Relaxed structures from a DFT study of Ti substituting for Ir at the Σ5 (310)[001] symmetric tilt grain boundary in CsCl-type IrAl

They can include metastable forms and reference structures, such as a clean host or a free molecule. Learned potentials proposed many of the starting structures, and made any amorphous part.

A periodic cell (78 Al, 77 Ir and 1 Ti atoms, net moment 1 μB), relaxed in r2SCAN with the first 24 atoms held:
156
Lattice="8.9808 0 0 0 9.4666 0 0 0 25.6128" pbc="T T T"
Al 1.497 4.186 0
Al 4.49 4.186 0
Al 7.484 4.186 0
Ir 0 9.082 0
Ir 2.994 9.082 0
Ir 5.987 9.082 0
Al 1.497 1.358 1.299
Al 4.49 1.358 1.299
Al 7.484 1.358 1.299
Ir 0 6.044 1.29
Ir 2.994 6.044 1.29
Ir 5.987 6.044 1.29
Al 1.497 7.976 1.957
Al 4.49 7.976 1.957
Al 7.484 7.976 1.957
Al 1.497 7.976 23.656
Al 4.49 7.976 23.656
Al 7.484 7.976 23.656
Al 1.497 1.358 24.313
Al 4.49 1.358 24.313
Al 7.484 1.358 24.313
Ir 0 6.044 24.323
Ir 2.994 6.044 24.323
Ir 5.987 6.044 24.323
Ir 0.001 3.263 2.091
Ir 2.993 3.264 2.087
Ir 5.99 3.264 2.087
Ir 0 0.4 3.085
Ir 2.993 0.398 3.078
Ir 5.989 0.398 3.078
Al 1.496 5.181 3.086
Al 4.491 5.18 3.086
Al 7.485 5.181 3.085
Al 1.495 2.368 3.993
Al 4.491 2.375 3.979
Al 7.487 2.368 3.993
Ir 0 7.096 4.041
Ir 2.994 7.092 4.042
Ir 5.987 7.092 4.042
Ir 2.991 4.247 4.994
Ir 5.991 4.247 4.994
Ir 0 4.25 4.998
Al 1.492 8.955 4.982
Al 4.491 8.959 4.972
Al 7.489 8.955 4.981
Ir 0 1.429 5.902
Ir 3.006 1.424 5.885
Ir 5.976 1.424 5.885
Al 1.49 6.171 5.911
Al 4.491 6.15 5.905
Al 7.492 6.171 5.911
Al 1.484 3.314 6.912
Al 4.491 3.315 6.897
Al 7.498 3.314 6.912
Ir 3.011 8.048 6.88
Ir 5.971 8.048 6.88
Ir 0 8.076 6.923
Al 1.581 0.51 7.736
Al 7.401 0.51 7.736
Al 4.491 0.509 7.837
Ir 0.001 5.229 7.809
Ir 2.991 5.232 7.81
Ir 5.99 5.232 7.81
Ir 0.001 2.249 8.825
Ir 2.996 2.391 8.768
Ir 5.986 2.391 8.768
Al 1.51 7.112 8.802
Al 4.491 7.133 8.819
Al 7.472 7.113 8.803
Al 1.488 4.303 9.72
Al 4.491 4.319 9.703
Al 7.495 4.303 9.72
Ir 2.963 9.083 9.722
Ir 6.018 9.083 9.723
Ti 0.001 9.272 9.694
Ir 0 6.249 10.695
Ir 2.999 6.231 10.722
Ir 5.981 6.231 10.722
Al 4.492 1.49 10.872
Al 1.606 1.536 11.002
Al 7.377 1.536 11.002
Ir 0.001 3.437 11.511
Ir 3.02 3.478 11.525
Ir 5.963 3.479 11.524
Al 1.516 8.12 11.537
Al 7.467 8.121 11.536
Al 4.491 8.154 11.505
Ir 0.003 0.386 12.816
Al 1.488 5.276 12.807
Al 4.492 5.31 12.831
Al 7.497 5.276 12.807
Ir 3.014 0.397 12.897
Ir 5.973 0.397 12.898
Ir 0.001 3.404 14.107
Ir 2.995 3.421 14.11
Ir 5.988 3.421 14.11
Al 1.497 8.109 14.13
Al 4.492 8.093 14.125
Al 7.486 8.109 14.13
Al 1.502 1.489 14.795
Al 4.492 1.495 14.807
Al 7.482 1.489 14.795
Ir 0 6.199 14.898
Ir 2.994 6.198 14.916
Ir 5.987 6.198 14.915
Al 1.495 4.285 15.899
Al 4.492 4.283 15.903
Al 7.487 4.285 15.899
Ir 0.001 9.072 15.908
Ir 2.996 9.064 15.914
Ir 5.987 9.064 15.914
Al 1.494 7.101 16.814
Al 4.491 7.099 16.817
Al 7.487 7.1 16.814
Ir 0.001 2.377 16.872
Ir 2.993 2.373 16.873
Ir 5.99 2.373 16.873
Al 1.497 0.506 17.806
Al 4.491 0.506 17.808
Al 7.486 0.506 17.806
Ir 0.001 5.221 17.807
Ir 2.994 5.219 17.811
Ir 5.989 5.219 17.811
Al 1.497 3.308 18.736
Al 4.491 3.308 18.736
Al 7.485 3.308 18.736
Ir 0.001 8.054 18.719
Ir 2.994 8.054 18.72
Ir 5.988 8.054 18.72
Ir 0 1.408 19.719
Ir 2.994 1.408 19.72
Ir 5.988 1.407 19.72
Al 1.497 6.156 19.703
Al 4.491 6.156 19.703
Al 7.485 6.156 19.703
Ir 0 4.242 20.626
Ir 2.994 4.242 20.627
Ir 5.987 4.242 20.627
Al 1.497 8.954 20.634
Al 4.491 8.954 20.634
Al 7.484 8.954 20.634
Al 1.497 2.36 21.622
Al 4.491 2.36 21.623
Al 7.484 2.36 21.623
Ir 0 7.089 21.567
Ir 2.994 7.088 21.567
Ir 5.987 7.088 21.567
Ir 0 0.393 22.533
Ir 2.994 0.392 22.534
Ir 5.987 0.392 22.535
Al 1.497 5.178 22.532
Al 4.491 5.178 22.532
Al 7.484 5.178 22.532
Ir 0.001 3.26 23.524
Ir 2.994 3.26 23.524
Ir 5.988 3.26 23.524

A slab (78 Al, 77 Ir and 1 Ti atoms), relaxed in r2SCAN with the first 24 atoms held:
156
Lattice="8.9808 0 0 0 9.4666 0 0 0 38.58" pbc="T T F"
Al 1.499 7.913 16.852
Al 4.492 7.913 16.852
Al 7.486 7.913 16.852
Al 1.499 1.309 17.515
Al 4.492 1.309 17.515
Al 7.486 1.309 17.515
Ir 0.002 5.98 17.542
Ir 2.995 5.98 17.542
Ir 5.989 5.98 17.542
Al 1.499 4.112 18.808
Al 4.492 4.112 18.808
Al 7.486 4.112 18.808
Ir 0.002 9.014 18.815
Ir 2.995 9.014 18.815
Ir 5.989 9.014 18.815
Al 1.499 1.297 20.113
Al 4.492 1.297 20.113
Al 7.486 1.297 20.113
Ir 0.002 5.979 20.097
Ir 2.995 5.979 20.097
Ir 5.989 5.979 20.097
Al 1.499 7.908 20.777
Al 4.492 7.908 20.777
Al 7.486 7.908 20.777
Al 1.501 5.031 6.406
Al 4.542 5.092 6.455
Al 7.44 5.092 6.455
Ir 3.025 3.325 7.329
Ir 5.992 3.253 7.322
Ir 8.958 3.325 7.329
Ti 1.498 8.036 7.254
Al 4.499 1.324 7.997
Al 7.483 1.323 7.997
Al 1.5 1.444 8.056
Ir 0.017 6.229 8.099
Ir 2.982 6.23 8.099
Ir 5.989 6.161 8.18
Ir 0.019 9.011 9.032
Ir 2.982 9.011 9.031
Al 1.5 4.277 9.091
Al 4.528 4.25 9.113
Al 7.454 4.25 9.113
Ir 5.99 9.03 9.113
Al 1.5 7.092 10.041
Al 4.498 7.13 9.969
Al 7.482 7.13 9.969
Ir 3.004 2.326 10.077
Ir 5.991 2.344 10.092
Ir 8.979 2.326 10.077
Al 1.5 0.42 10.938
Al 4.516 0.43 10.958
Al 7.464 0.43 10.958
Ir 3.004 5.192 10.987
Ir 5.99 5.201 11.024
Ir 8.976 5.192 10.987
Al 1.5 3.267 11.916
Al 4.497 3.269 11.93
Al 7.484 3.269 11.93
Ir 3.004 8.004 11.939
Ir 8.974 8.004 11.939
Ir 5.989 7.991 11.965
Ir 0.003 1.355 12.9
Ir 2.996 1.355 12.9
Ir 5.99 1.355 12.914
Al 1.499 6.112 12.899
Al 4.492 6.111 12.905
Al 7.488 6.111 12.905
Ir 0.005 4.196 13.818
Ir 2.994 4.196 13.819
Ir 5.99 4.196 13.829
Al 1.499 8.909 13.826
Al 4.493 8.91 13.836
Al 7.486 8.91 13.836
Al 1.499 2.302 14.8
Al 4.491 2.305 14.805
Al 7.488 2.305 14.805
Ir 0.003 7.039 14.784
Ir 2.995 7.039 14.784
Ir 5.989 7.037 14.793
Ir 0.003 0.341 15.737
Ir 2.994 0.341 15.737
Ir 5.989 0.341 15.743
Al 1.499 5.128 15.732
Al 4.492 5.126 15.733
Al 7.487 5.126 15.733
Ir 0.005 3.209 16.713
Ir 2.994 3.209 16.713
Ir 5.99 3.208 16.716
Ir 0.001 3.204 20.903
Ir 2.995 3.204 20.903
Ir 5.99 3.203 20.904
Ir 0.002 0.335 21.893
Ir 2.995 0.334 21.89
Ir 5.989 0.333 21.889
Al 1.5 5.121 21.897
Al 4.492 5.121 21.898
Al 7.485 5.121 21.897
Al 1.498 2.301 22.812
Al 4.493 2.301 22.811
Al 7.487 2.301 22.812
Ir 0.002 7.03 22.847
Ir 2.995 7.032 22.854
Ir 5.989 7.032 22.854
Ir 0.002 4.188 23.797
Ir 2.995 4.186 23.793
Ir 5.99 4.186 23.794
Al 1.5 8.895 23.805
Al 4.492 8.895 23.806
Al 7.485 8.895 23.805
Ir 0.002 1.351 24.718
Ir 2.994 1.353 24.707
Ir 5.991 1.353 24.707
Al 1.499 6.101 24.736
Al 4.493 6.101 24.741
Al 7.486 6.101 24.736
Al 1.494 3.266 25.693
Al 4.493 3.266 25.692
Al 7.491 3.266 25.693
Ir 0.002 7.982 25.694
Ir 2.995 7.99 25.702
Ir 5.99 7.99 25.702
Al 1.497 0.432 26.65
Al 4.493 0.442 26.64
Al 7.488 0.432 26.649
Ir 0.002 5.159 26.627
Ir 2.991 5.156 26.609
Ir 5.995 5.156 26.61
Ir 2.985 2.349 27.539
Ir 6.001 2.349 27.539
Ir 0.003 2.353 27.562
Al 4.493 7.046 27.654
Al 1.502 7.051 27.651
Al 7.484 7.052 27.651
Ir 0.002 9.009 28.523
Ir 3.003 8.981 28.489
Ir 5.984 8.981 28.488
Al 1.463 4.307 28.632
Al 4.493 4.29 28.587
Al 7.523 4.307 28.631
Al 4.493 1.45 29.44
Al 1.477 1.376 29.508
Al 7.51 1.376 29.508
Ir 2.996 6.164 29.462
Ir 5.989 6.164 29.464
Ir 0.003 6.268 29.502
Ir 0.003 3.215 30.433
Ir 2.99 3.306 30.355
Ir 5.996 3.306 30.354
Al 1.558 8.01 30.495
Al 7.428 8.011 30.495
Al 4.492 7.888 30.567
Ir 3.039 0.425 31.228
Ir 5.947 0.426 31.227
Al 1.521 2.152 32.055
Al 7.466 2.152 32.054
Al 4.494 2.295 32.098

A slab (78 Al, 77 Ir and 1 Ti atoms), relaxed in r2SCAN with the first 24 atoms held:
156
Lattice="8.9808 0 0 0 9.4666 0 0 0 38.58" pbc="T T F"
Al 1.499 7.913 16.852
Al 4.492 7.913 16.852
Al 7.486 7.913 16.852
Al 1.499 1.309 17.515
Al 4.492 1.309 17.515
Al 7.486 1.309 17.515
Ir 0.002 5.98 17.542
Ir 2.995 5.98 17.542
Ir 5.989 5.98 17.542
Al 1.499 4.112 18.808
Al 4.492 4.112 18.808
Al 7.486 4.112 18.808
Ir 0.002 9.014 18.815
Ir 2.995 9.014 18.815
Ir 5.989 9.014 18.815
Al 1.499 1.297 20.113
Al 4.492 1.297 20.113
Al 7.486 1.297 20.113
Ir 0.002 5.979 20.097
Ir 2.995 5.979 20.097
Ir 5.989 5.979 20.097
Al 1.499 7.908 20.777
Al 4.492 7.908 20.777
Al 7.486 7.908 20.777
Al 1.572 4.922 6.359
Al 7.416 4.922 6.36
Al 4.494 5.061 6.516
Ir 0.004 3.265 7.333
Ir 3.021 3.207 7.356
Ir 5.969 3.206 7.358
Ti 0.003 6.69 7.89
Al 4.494 1.241 8.021
Al 1.482 1.282 8.048
Al 7.506 1.282 8.048
Ir 6.13 6.132 8.149
Ir 2.856 6.13 8.15
Al 1.486 4.253 9.091
Al 4.494 4.267 9.103
Al 7.502 4.255 9.091
Ir 0.004 8.891 9.101
Ir 2.978 8.978 9.102
Ir 6.008 8.978 9.103
Al 4.493 7.093 9.901
Ir 0.003 2.33 10.093
Ir 2.996 2.325 10.093
Ir 5.993 2.325 10.094
Al 1.543 7.097 10.079
Al 7.444 7.097 10.079
Al 1.513 0.418 10.938
Al 4.493 0.403 10.917
Al 7.475 0.418 10.939
Ir 0.003 5.213 10.97
Ir 3.01 5.18 11.008
Ir 5.976 5.18 11.008
Al 4.493 3.248 11.927
Al 1.498 3.266 11.921
Al 7.488 3.266 11.922
Ir 0.002 8.012 11.97
Ir 3.011 7.989 11.973
Ir 5.975 7.989 11.973
Ir 2.998 1.346 12.909
Ir 5.987 1.346 12.909
Ir 0.003 1.355 12.902
Al 1.501 6.108 12.903
Al 4.493 6.103 12.904
Al 7.485 6.108 12.903
Ir 0.003 4.197 13.816
Ir 2.995 4.193 13.822
Ir 5.991 4.193 13.822
Al 1.503 8.91 13.835
Al 4.493 8.912 13.846
Al 7.482 8.91 13.835
Al 1.499 2.3 14.797
Al 4.493 2.302 14.801
Al 7.486 2.3 14.797
Ir 0.002 7.038 14.788
Ir 2.996 7.035 14.796
Ir 5.989 7.035 14.796
Ir 0.002 0.341 15.74
Ir 2.995 0.34 15.746
Ir 5.99 0.34 15.746
Al 1.499 5.126 15.731
Al 4.493 5.124 15.732
Al 7.486 5.126 15.731
Ir 0.003 3.21 16.709
Ir 2.995 3.209 16.712
Ir 5.992 3.209 16.712
Ir 0.002 3.203 20.901
Ir 2.996 3.203 20.903
Ir 5.989 3.203 20.903
Ir 0.002 0.331 21.889
Ir 2.995 0.331 21.89
Ir 5.989 0.331 21.889
Al 1.499 5.12 21.896
Al 4.492 5.12 21.896
Al 7.486 5.12 21.895
Al 1.499 2.296 22.81
Al 4.492 2.296 22.81
Al 7.486 2.296 22.81
Ir 0.002 7.029 22.852
Ir 2.995 7.029 22.852
Ir 5.989 7.029 22.852
Ir 0.002 4.182 23.787
Ir 2.995 4.183 23.788
Ir 5.989 4.183 23.788
Al 1.498 8.89 23.807
Al 4.492 8.89 23.807
Al 7.486 8.89 23.807
Ir 0.002 1.346 24.708
Ir 2.996 1.346 24.708
Ir 5.989 1.346 24.708
Al 1.499 6.098 24.734
Al 4.492 6.098 24.734
Al 7.486 6.098 24.734
Al 1.499 3.26 25.682
Al 4.492 3.26 25.683
Al 7.486 3.26 25.682
Ir 0.002 7.981 25.702
Ir 2.995 7.981 25.702
Ir 5.989 7.981 25.702
Ir 0.002 5.15 26.604
Ir 2.996 5.15 26.604
Ir 5.989 5.15 26.605
Al 1.499 0.422 26.65
Al 4.493 0.421 26.65
Al 7.486 0.422 26.65
Ir 0.003 2.34 27.536
Ir 2.996 2.34 27.536
Ir 5.99 2.34 27.536
Al 1.499 7.039 27.66
Al 4.493 7.039 27.66
Al 7.486 7.039 27.66
Ir 0.003 8.966 28.494
Ir 2.996 8.966 28.494
Ir 5.99 8.966 28.494
Al 1.499 4.286 28.591
Al 4.493 4.286 28.591
Al 7.486 4.286 28.591
Al 1.499 1.415 29.47
Al 4.493 1.415 29.47
Al 7.487 1.415 29.47
Ir 0.002 6.162 29.473
Ir 2.995 6.162 29.474
Ir 5.989 6.162 29.474
Ir 0.003 3.305 30.367
Ir 2.996 3.305 30.367
Ir 5.99 3.305 30.367
Al 1.5 7.922 30.558
Al 4.493 7.922 30.558
Al 7.487 7.922 30.558
Ir 0.004 0.407 31.242
Ir 2.997 0.407 31.242
Ir 5.991 0.407 31.242
Al 1.5 2.236 32.082
Al 4.493 2.236 32.082
Al 7.487 2.236 32.082

A slab (78 Al, 77 Ir and 1 Ti atoms), relaxed in r2SCAN with the first 24 atoms held:
156
Lattice="8.9808 0 0 0 9.4666 0 0 0 38.58" pbc="T T F"
Al 1.499 7.913 16.852
Al 4.492 7.913 16.852
Al 7.486 7.913 16.852
Al 1.499 1.309 17.515
Al 4.492 1.309 17.515
Al 7.486 1.309 17.515
Ir 0.002 5.98 17.542
Ir 2.995 5.98 17.542
Ir 5.989 5.98 17.542
Al 1.499 4.112 18.808
Al 4.492 4.112 18.808
Al 7.486 4.112 18.808
Ir 0.002 9.014 18.815
Ir 2.995 9.014 18.815
Ir 5.989 9.014 18.815
Al 1.499 1.297 20.113
Al 4.492 1.297 20.113
Al 7.486 1.297 20.113
Ir 0.002 5.979 20.097
Ir 2.995 5.979 20.097
Ir 5.989 5.979 20.097
Al 1.499 7.908 20.777
Al 4.492 7.908 20.777
Al 7.486 7.908 20.777
Al 1.501 5.067 6.491
Al 4.495 5.067 6.491
Al 7.488 5.067 6.491
Ir 0.005 3.242 7.344
Ir 2.999 3.242 7.345
Ir 5.993 3.242 7.345
Al 1.5 1.298 8.037
Al 4.494 1.298 8.037
Al 7.488 1.298 8.037
Ir 0.003 6.148 8.191
Ir 2.997 6.148 8.191
Ir 5.991 6.148 8.191
Al 1.5 4.262 9.11
Al 4.494 4.262 9.11
Al 7.488 4.261 9.11
Ir 0.002 8.996 9.115
Ir 2.995 8.996 9.114
Ir 5.989 8.996 9.115
Al 1.5 7.114 9.977
Al 4.493 7.114 9.977
Al 7.487 7.114 9.977
Ir 0.004 2.337 10.098
Ir 2.997 2.337 10.098
Ir 5.991 2.337 10.098
Al 1.5 0.415 10.931
Al 4.493 0.415 10.931
Al 7.487 0.415 10.931
Ir 0.003 5.187 11.028
Ir 2.997 5.187 11.028
Ir 5.99 5.187 11.028
Al 1.5 3.264 11.929
Al 4.493 3.264 11.929
Al 7.487 3.264 11.929
Ir 0.003 7.99 11.965
Ir 2.996 7.991 11.965
Ir 5.99 7.991 11.965
Ir 0.002 1.347 12.907
Ir 2.996 1.347 12.907
Ir 5.99 1.347 12.907
Al 1.499 6.108 12.904
Al 4.493 6.108 12.904
Al 7.487 6.108 12.904
Ir 0.003 4.191 13.834
Ir 2.996 4.191 13.834
Ir 5.99 4.191 13.834
Al 1.499 8.907 13.83
Al 4.493 8.907 13.831
Al 7.486 8.907 13.831
Al 1.499 2.3 14.801
Al 4.493 2.299 14.801
Al 7.486 2.299 14.801
Ir 0.002 7.036 14.796
Ir 2.996 7.036 14.796
Ir 5.989 7.036 14.795
Ir 0.002 0.339 15.743
Ir 2.996 0.339 15.743
Ir 5.989 0.339 15.744
Al 1.499 5.124 15.733
Al 4.493 5.124 15.733
Al 7.486 5.124 15.734
Ir 0.003 3.208 16.717
Ir 2.997 3.208 16.716
Ir 5.989 3.208 16.716
Ir 0.002 3.203 20.91
Ir 2.994 3.202 20.907
Ir 5.99 3.202 20.907
Ir 0.002 0.33 21.892
Ir 2.995 0.329 21.89
Ir 5.989 0.33 21.889
Al 1.498 5.121 21.895
Al 4.492 5.121 21.894
Al 7.486 5.122 21.895
Al 1.498 2.294 22.811
Al 4.492 2.293 22.81
Al 7.487 2.293 22.811
Ir 0.002 7.029 22.858
Ir 2.994 7.029 22.854
Ir 5.991 7.029 22.854
Ir 0.002 4.189 23.806
Ir 2.994 4.186 23.793
Ir 5.991 4.186 23.792
Al 1.5 8.89 23.808
Al 4.492 8.889 23.807
Al 7.484 8.89 23.808
Ir 0.002 1.346 24.716
Ir 2.994 1.343 24.707
Ir 5.99 1.344 24.706
Al 1.498 6.098 24.737
Al 4.493 6.105 24.723
Al 7.487 6.098 24.737
Al 1.5 3.26 25.678
Al 4.493 3.263 25.672
Al 7.485 3.26 25.677
Ir 0.002 7.982 25.706
Ir 2.995 7.978 25.709
Ir 5.99 7.978 25.709
Al 4.493 0.409 26.63
Ir 3.012 5.161 26.607
Ir 5.974 5.161 26.607
Al 1.495 0.413 26.653
Al 7.49 0.413 26.652
Ir 0.002 5.173 26.656
Ir 0.002 2.322 27.544
Ir 3.008 2.328 27.524
Ir 5.978 2.328 27.523
Al 1.472 7.041 27.674
Al 4.493 7.033 27.697
Al 7.514 7.041 27.676
Al 1.549 4.212 28.487
Al 7.437 4.213 28.487
Ir 0.003 8.928 28.516
Ir 3.005 8.973 28.497
Ir 5.983 8.973 28.497
Al 4.493 4.327 28.619
Al 1.518 1.411 29.473
Al 7.468 1.411 29.474
Al 4.494 1.465 29.465
Ir 2.875 6.172 29.486
Ir 6.109 6.172 29.487
Ti 0.004 5.879 29.968
Ir 0.002 3.382 30.324
Ir 2.973 3.355 30.369
Ir 6.013 3.356 30.369
Al 4.493 7.938 30.554
Al 1.626 8.068 30.573
Al 7.36 8.068 30.571
Ir 0.003 0.426 31.259
Ir 3.049 0.5 31.265
Ir 5.938 0.501 31.267
Al 1.486 2.272 32.074
Al 7.5 2.273 32.075
Al 4.493 2.374 32.093

A slab (78 Al and 78 Ir atoms), relaxed in r2SCAN with the first 24 atoms held:
156
Lattice="8.9808 0 0 0 9.4666 0 0 0 38.58" pbc="T T F"
Al 1.499 7.913 16.852
Al 4.492 7.913 16.852
Al 7.486 7.913 16.852
Al 1.499 1.309 17.515
Al 4.492 1.309 17.515
Al 7.486 1.309 17.515
Ir 0.002 5.98 17.542
Ir 2.995 5.98 17.542
Ir 5.989 5.98 17.542
Al 1.499 4.112 18.808
Al 4.492 4.112 18.808
Al 7.486 4.112 18.808
Ir 0.002 9.014 18.815
Ir 2.995 9.014 18.815
Ir 5.989 9.014 18.815
Al 1.499 1.297 20.113
Al 4.492 1.297 20.113
Al 7.486 1.297 20.113
Ir 0.002 5.979 20.097
Ir 2.995 5.979 20.097
Ir 5.989 5.979 20.097
Al 1.499 7.908 20.777
Al 4.492 7.908 20.777
Al 7.486 7.908 20.777
Al 1.5 5.291 6.43
Al 4.5 5.069 6.515
Al 7.479 5.07 6.515
Ir 1.498 7.983 7.027
Ir 5.991 3.236 7.336
Ir 0.045 3.302 7.327
Ir 2.955 3.302 7.329
Al 1.498 1.175 7.698
Al 4.448 1.33 8.032
Al 7.531 1.329 8.032
Ir 5.989 6.134 8.22
Ir 2.999 6.221 8.238
Ir 8.978 6.219 8.238
Al 4.5 4.227 9.113
Al 7.479 4.226 9.113
Al 1.5 4.269 9.104
Ir 0.039 8.972 9.075
Ir 2.957 8.973 9.073
Ir 5.988 9.02 9.102
Al 4.51 7.135 10.004
Al 7.468 7.135 10.004
Ir 0.011 2.317 10.077
Ir 2.989 2.316 10.078
Ir 5.99 2.331 10.088
Al 1.499 7.086 10.09
Al 1.499 0.415 10.925
Al 4.5 0.421 10.93
Al 7.479 0.421 10.93
Ir 3.011 5.173 11.015
Ir 5.99 5.181 11.036
Ir 8.968 5.173 11.016
Al 4.488 3.248 11.92
Al 7.491 3.248 11.92
Al 1.499 3.258 11.918
Ir 3.008 8.004 11.961
Ir 5.989 7.994 11.973
Ir 8.97 8.004 11.962
Ir 0.004 1.347 12.905
Ir 2.994 1.347 12.905
Ir 5.989 1.346 12.906
Al 1.499 6.106 12.904
Al 4.494 6.103 12.908
Al 7.485 6.103 12.908
Ir 0.004 4.19 13.823
Ir 2.995 4.19 13.823
Ir 5.99 4.187 13.831
Al 1.499 8.906 13.833
Al 4.494 8.911 13.842
Al 7.484 8.911 13.842
Al 1.499 2.299 14.799
Al 4.494 2.299 14.8
Al 7.485 2.299 14.8
Ir 0.002 7.037 14.789
Ir 2.996 7.037 14.788
Ir 5.989 7.034 14.796
Ir 0.003 0.341 15.742
Ir 2.994 0.341 15.742
Ir 5.989 0.339 15.746
Al 1.499 5.127 15.732
Al 4.493 5.123 15.733
Al 7.486 5.123 15.733
Ir 0.004 3.209 16.709
Ir 2.994 3.21 16.708
Ir 5.989 3.208 16.716
Ir 0.001 3.204 20.903
Ir 2.995 3.204 20.903
Ir 5.99 3.203 20.904
Ir 0.002 0.334 21.893
Ir 2.995 0.333 21.89
Ir 5.989 0.332 21.889
Al 1.5 5.121 21.898
Al 4.492 5.121 21.898
Al 7.485 5.121 21.898
Al 1.498 2.3 22.811
Al 4.493 2.3 22.81
Al 7.487 2.3 22.811
Ir 0.002 7.03 22.848
Ir 2.995 7.031 22.854
Ir 5.989 7.031 22.854
Ir 0.002 4.187 23.796
Ir 2.995 4.184 23.792
Ir 5.99 4.185 23.793
Al 1.5 8.893 23.806
Al 4.493 8.894 23.806
Al 7.485 8.893 23.805
Ir 0.002 1.349 24.717
Ir 2.994 1.351 24.707
Ir 5.991 1.351 24.706
Al 1.499 6.099 24.735
Al 4.493 6.099 24.74
Al 7.486 6.1 24.736
Al 1.494 3.264 25.692
Al 4.493 3.263 25.691
Al 7.491 3.264 25.692
Ir 0.002 7.98 25.695
Ir 2.995 7.988 25.702
Ir 5.99 7.987 25.702
Al 1.498 0.43 26.649
Al 4.493 0.439 26.64
Al 7.488 0.429 26.649
Ir 0.002 5.157 26.627
Ir 2.991 5.153 26.608
Ir 5.995 5.153 26.609
Ir 2.985 2.346 27.538
Ir 6.001 2.346 27.538
Ir 0.003 2.35 27.561
Al 1.502 7.048 27.65
Al 4.493 7.042 27.653
Al 7.484 7.048 27.651
Ir 0.002 9.004 28.523
Ir 3.003 8.978 28.488
Ir 5.983 8.977 28.488
Al 1.463 4.303 28.631
Al 4.493 4.286 28.587
Al 7.523 4.303 28.631
Al 4.493 1.446 29.439
Al 1.477 1.373 29.507
Al 7.51 1.373 29.506
Ir 2.996 6.16 29.462
Ir 5.989 6.16 29.463
Ir 0.003 6.263 29.502
Ir 0.003 3.211 30.433
Ir 2.99 3.302 30.354
Ir 5.996 3.302 30.354
Al 1.559 8.006 30.494
Al 7.428 8.006 30.494
Al 4.492 7.882 30.568
Ir 3.04 0.42 31.229
Ir 5.947 0.421 31.228
Al 1.521 2.147 32.053
Al 7.466 2.147 32.053
Al 4.494 2.291 32.098
